Relaxed structures: Pm-3m LaB6(111) on P-4m2 AlInAs2(100) [zincblende (110)]

4 cells of LaB6(111) on 5 of AlInAs2(100), with [10-1] along [001]; the film is strained by +1.9% and +0.5% in the plane and −0.8% along its normal. The learned potential PET-MAD placed the film on the substrate, for up to three pairs of terminations. DFT then relaxed up to 6 Å on each side of the interface, with the rest of the substrate held and the rest of the film rigid, and the same atoms of each slab alone.

The strained slab of Pm-3m LaB6(111) alone (120 B and 20 La atoms), relaxed in r2SCAN+rVV10:
140
Lattice="0 5.8982 0 -20.699 0 0 0 0 24" pbc="T T F"
B -20.562 0.031 6.931
B -10.213 0.031 6.931
B -15.387 1.357 6.931
B -5.038 1.357 6.931
B -13.981 2.168 6.935
B -3.631 2.168 6.935
B -15.387 2.98 6.931
B -5.038 2.98 6.931
B -20.562 4.306 6.931
B -10.212 4.306 6.931
B -19.155 5.117 6.935
B -8.806 5.117 6.935
La -18.383 2.169 7.358
La -8.034 2.169 7.358
La -13.209 5.118 7.358
La -2.859 5.118 7.358
B -16.146 0.094 7.671
B -5.797 0.094 7.671
B -10.972 1.294 7.671
B -0.622 1.294 7.671
B -12.496 2.168 7.669
B -2.147 2.168 7.669
B -10.971 3.043 7.671
B -0.622 3.043 7.671
B -16.146 4.243 7.671
B -5.797 4.243 7.671
B -17.671 5.117 7.669
B -7.322 5.117 7.669
B -17.171 0.104 9.125
B -6.822 0.104 9.125
B -11.997 1.284 9.126
B -1.647 1.284 9.126
B -10.457 2.169 9.131
B -0.108 2.169 9.131
B -11.996 3.053 9.125
B -1.647 3.053 9.125
B -17.171 4.233 9.126
B -6.822 4.233 9.126
B -15.632 5.118 9.131
B -5.282 5.118 9.131
La -14.94 2.168 9.711
La -4.59 2.168 9.711
La -20.115 5.117 9.711
La -9.765 5.117 9.711
B -12.699 0.107 10.093
B -2.35 0.107 10.093
B -17.875 1.282 10.091
B -7.525 1.282 10.091
B -19.421 2.169 10.09
B -9.072 2.169 10.09
B -17.874 3.056 10.093
B -7.525 3.056 10.093
B -12.7 4.231 10.091
B -2.35 4.231 10.091
B -14.246 5.118 10.09
B -3.897 5.118 10.09
B -13.732 0.106 11.532
B -3.382 0.106 11.532
B -18.903 1.284 11.53
B -8.554 1.284 11.53
B -17.361 2.166 11.536
B -7.011 2.166 11.536
B -18.907 3.055 11.532
B -8.557 3.055 11.532
B -13.729 4.233 11.53
B -3.379 4.233 11.53
B -12.186 5.115 11.536
B -1.837 5.115 11.536
La -11.498 2.168 12.014
La -1.148 2.168 12.014
La -16.672 5.117 12.014
La -6.323 5.117 12.014
B -19.599 0.098 12.484
B -9.249 0.098 12.484
B -14.452 1.296 12.474
B -4.102 1.296 12.474
B -15.966 2.147 12.479
B -5.616 2.147 12.479
B -14.424 3.047 12.484
B -4.075 3.047 12.484
B -19.626 4.245 12.474
B -9.277 4.245 12.474
B -10.791 5.096 12.479
B -0.442 5.096 12.479
B -20.636 0.1 13.924
B -10.287 0.1 13.924
B -15.463 1.284 13.93
B -5.114 1.284 13.93
B -13.924 2.167 13.929
B -3.574 2.167 13.929
B -15.461 3.049 13.924
B -5.112 3.049 13.924
B -20.638 4.233 13.93
B -10.289 4.233 13.93
B -19.099 5.116 13.929
B -8.749 5.116 13.929
La -18.395 2.158 14.326
La -8.046 2.158 14.326
La -13.221 5.107 14.326
La -2.871 5.107 14.326
B -16.176 0.087 14.891
B -5.826 0.087 14.891
B -11 1.294 14.889
B -0.65 1.294 14.889
B -12.518 2.162 14.887
B -2.168 2.162 14.887
B -11.001 3.036 14.891
B -0.651 3.036 14.891
B -16.175 4.243 14.889
B -5.825 4.243 14.889
B -17.692 5.112 14.887
B -7.343 5.112 14.887
B -17.188 0.078 16.371
B -6.838 0.078 16.371
B -12.013 1.295 16.367
B -1.663 1.295 16.367
B -10.505 2.164 16.373
B -0.155 2.164 16.373
B -12.013 3.027 16.371
B -1.664 3.027 16.371
B -17.187 4.244 16.367
B -6.838 4.244 16.367
B -15.68 5.114 16.373
B -5.33 5.114 16.373
La -14.964 2.158 16.671
La -4.615 2.158 16.671
La -20.139 5.107 16.671
La -9.789 5.107 16.671
B -12.775 0.021 17.073
B -2.425 0.021 17.073
B -17.955 1.353 17.071
B -7.605 1.353 17.071
B -19.357 2.163 17.071
B -9.008 2.163 17.071
B -17.95 2.97 17.073
B -7.6 2.97 17.073
B -12.78 4.303 17.071
B -2.43 4.303 17.071
B -14.182 5.112 17.071
B -3.833 5.112 17.071

The interface (30 Al, 60 As, 120 B, 30 In and 20 La atoms), relaxed in r2SCAN+rVV10:
260
Lattice="0 5.8982 0 -20.699 0 0 0 0 50.4" pbc="T T F"
As -16.563 1.471 7.473
As -12.423 1.471 7.473
As -8.284 1.471 7.473
As -4.144 1.471 7.473
As -0.004 1.471 7.473
Al -18.633 2.555 8.216
Al -14.493 2.555 8.216
Al -10.353 2.555 8.216
Al -6.213 2.555 8.216
Al -2.074 2.555 8.216
In -16.557 0.035 9.705
In -12.418 0.035 9.705
In -8.278 0.035 9.705
In -4.138 0.035 9.705
In 0.002 0.035 9.705
As -18.629 4.321 9.884
As -14.489 4.321 9.884
As -10.349 4.321 9.884
As -6.209 4.321 9.884
As -2.07 4.321 9.884
As -16.559 1.577 11.87
As -12.42 1.577 11.87
As -8.28 1.577 11.87
As -4.14 1.577 11.87
As 0 1.577 11.87
Al -18.629 2.933 11.926
Al -14.489 2.933 11.926
Al -10.35 2.933 11.926
Al -6.21 2.933 11.926
Al -2.07 2.933 11.926
In -16.559 0 13.969
In -12.419 0 13.969
In -8.28 0 13.969
In -4.14 0 13.969
In 0 0 13.969
As -18.629 4.297 13.969
As -14.489 4.297 13.969
As -10.35 4.297 13.969
As -6.21 4.297 13.969
As -2.07 4.297 13.969
As -16.559 1.601 16.038
As -12.419 1.601 16.038
As -8.28 1.601 16.038
As -4.14 1.601 16.038
As 0 1.601 16.038
Al -18.629 2.949 16.038
Al -14.489 2.949 16.038
Al -10.35 2.949 16.038
Al -6.21 2.949 16.038
Al -2.07 2.949 16.038
In -16.559 0 18.108
In -12.419 0 18.108
In -8.28 0 18.108
In -4.14 0 18.108
In 0 0 18.108
As -18.629 4.297 18.108
As -14.489 4.297 18.108
As -10.35 4.297 18.108
As -6.21 4.297 18.108
As -2.07 4.297 18.108
As -16.559 1.601 20.178
As -12.419 1.601 20.178
As -8.28 1.601 20.178
As -4.14 1.601 20.178
As 0 1.601 20.178
Al -18.629 2.949 20.178
Al -14.489 2.949 20.178
Al -10.35 2.949 20.178
Al -6.21 2.949 20.178
Al -2.07 2.949 20.178
In -16.559 0 22.248
In -12.419 0 22.248
In -8.28 0 22.248
In -4.14 0 22.248
In 0 0 22.248
As -18.629 4.297 22.248
As -14.489 4.297 22.248
As -10.35 4.297 22.248
As -6.21 4.297 22.248
As -2.07 4.297 22.248
As -16.559 1.601 24.318
As -12.419 1.601 24.318
As -8.28 1.601 24.318
As -4.14 1.601 24.318
As 0 1.601 24.318
Al -18.629 2.949 24.318
Al -14.489 2.949 24.318
Al -10.35 2.949 24.318
Al -6.21 2.949 24.318
Al -2.07 2.949 24.318
As -14.474 4.299 26.346
As -18.652 4.361 26.313
In -8.272 0.024 26.405
In -0.031 0.069 26.448
As -10.325 4.298 26.404
As -6.238 4.301 26.378
As -2.046 4.287 26.42
In -4.127 5.846 26.359
In -16.546 5.897 26.394
In -12.408 5.893 26.391
As -4.156 1.675 28.325
As -16.564 1.608 28.449
Al -14.502 2.949 28.394
Al -10.31 2.859 28.399
Al -18.588 3.024 28.352
Al -6.238 2.958 28.44
As -12.396 1.595 28.474
As -20.695 1.718 28.521
As -8.266 1.513 28.573
Al -2.102 3.035 28.573
As -14.456 4.284 30.383
In -20.635 5.765 30.37
In -4.45 0.458 30.547
As -18.592 4.136 30.473
In -12.284 5.842 30.513
In -16.597 5.878 30.512
As -6.142 4.161 30.581
As -2.19 4.456 30.631
In -8.205 5.778 30.73
As -10.317 3.749 30.795
B -6.148 3.034 32.454
B -11.386 0.043 32.634
B -6.273 1.323 32.645
B -11.344 4.221 32.615
B -1.113 4.245 32.607
B -9.831 5.16 32.566
B -16.506 1.236 32.677
B -4.735 2.005 32.677
B -0.909 0.069 32.818
B -15.086 2.08 32.795
B -16.549 2.872 32.83
B -20.277 5.067 32.783
La -9.135 2.145 33.145
La -19.483 2.201 33.074
La -3.967 4.931 33.234
La -14.352 5.029 33.199
B -17.282 0.001 33.523
B -6.913 0.057 33.535
B -1.741 1.275 33.541
B -13.587 2.118 33.527
B -6.884 4.175 33.528
B -8.436 5.032 33.536
B -12.056 1.229 33.583
B -3.305 2.076 33.553
B -12.056 3.003 33.554
B -1.769 3.017 33.564
B -17.27 4.149 33.59
B -18.811 5.041 33.575
B -7.949 0.042 34.963
B -18.286 0.054 35.002
B -13.113 1.25 35.003
B -2.748 1.21 35
B -11.571 2.12 35.019
B -1.244 2.149 35.008
B -13.092 3.019 34.995
B -2.809 2.972 35.013
B -18.307 4.189 35.017
B -7.911 4.158 34.989
B -16.76 5.064 35.017
B -6.399 5.056 34.999
La -5.696 2.094 35.45
La -10.888 5.072 35.426
La -0.57 5.087 35.497
La -16.082 2.086 35.559
B -19.003 1.237 35.941
B -8.649 1.219 35.944
B -20.547 2.127 35.945
B -10.178 2.115 35.948
B -8.63 2.99 35.946
B -3.467 0.032 35.952
B -13.824 0.062 35.96
B -19.005 3.001 35.958
B -13.82 4.189 35.951
B -3.492 4.16 35.973
B -15.365 5.066 35.958
B -5.02 5.061 35.956
B -14.849 0.049 37.391
B -4.497 0.049 37.39
B -20.035 1.231 37.384
B -9.672 1.222 37.383
B -18.488 2.114 37.39
B -8.128 2.108 37.389
B -20.031 2.998 37.386
B -9.665 2.998 37.381
B -14.846 4.175 37.39
B -4.513 4.18 37.401
B -13.308 5.069 37.396
B -2.963 5.06 37.4
La -12.62 2.114 37.866
La -2.271 2.114 37.866
La -17.795 5.063 37.866
La -7.446 5.063 37.866
B -10.399 0.036 38.326
B -0.05 0.036 38.326
B -15.547 1.235 38.336
B -5.197 1.235 38.336
B -17.088 2.135 38.33
B -6.739 2.135 38.33
B -15.574 2.985 38.326
B -5.225 2.985 38.326
B -10.372 4.184 38.336
B -0.023 4.184 38.336
B -11.914 5.084 38.33
B -1.564 5.084 38.33
B -11.411 0.049 39.782
B -1.062 0.049 39.782
B -16.584 1.232 39.776
B -6.234 1.232 39.776
B -15.046 2.115 39.781
B -4.697 2.115 39.781
B -16.586 2.998 39.782
B -6.236 2.998 39.782
B -11.409 4.181 39.776
B -1.06 4.181 39.776
B -20.221 5.064 39.781
B -9.872 5.064 39.781
La -19.518 2.124 40.178
La -9.169 2.124 40.178
La -14.343 5.073 40.178
La -3.994 5.073 40.178
B -17.297 0.039 40.74
B -6.948 0.039 40.74
B -12.124 1.245 40.743
B -1.774 1.245 40.743
B -13.64 2.119 40.738
B -3.291 2.119 40.738
B -12.123 2.988 40.74
B -1.773 2.988 40.74
B -17.298 4.194 40.743
B -6.949 4.194 40.743
B -18.815 5.068 40.738
B -8.466 5.068 40.738
B -18.31 0.037 42.219
B -7.96 0.037 42.219
B -13.136 1.254 42.223
B -2.786 1.254 42.223
B -11.628 2.117 42.225
B -1.278 2.117 42.225
B -13.135 2.987 42.219
B -2.786 2.987 42.219
B -18.31 4.204 42.223
B -7.961 4.204 42.223
B -16.802 5.066 42.225
B -6.453 5.066 42.225
La -16.087 2.123 42.523
La -5.737 2.123 42.523
La -10.912 5.072 42.523
La -0.562 5.072 42.523
B -19.072 1.311 42.925
B -8.723 1.311 42.925
B -20.48 2.118 42.922
B -10.13 2.118 42.922
B -19.077 2.928 42.923
B -8.728 2.928 42.923
B -13.897 4.26 42.925
B -3.548 4.26 42.925
B -15.305 5.067 42.922
B -4.956 5.067 42.922
B -13.902 5.877 42.923
B -3.553 5.877 42.923
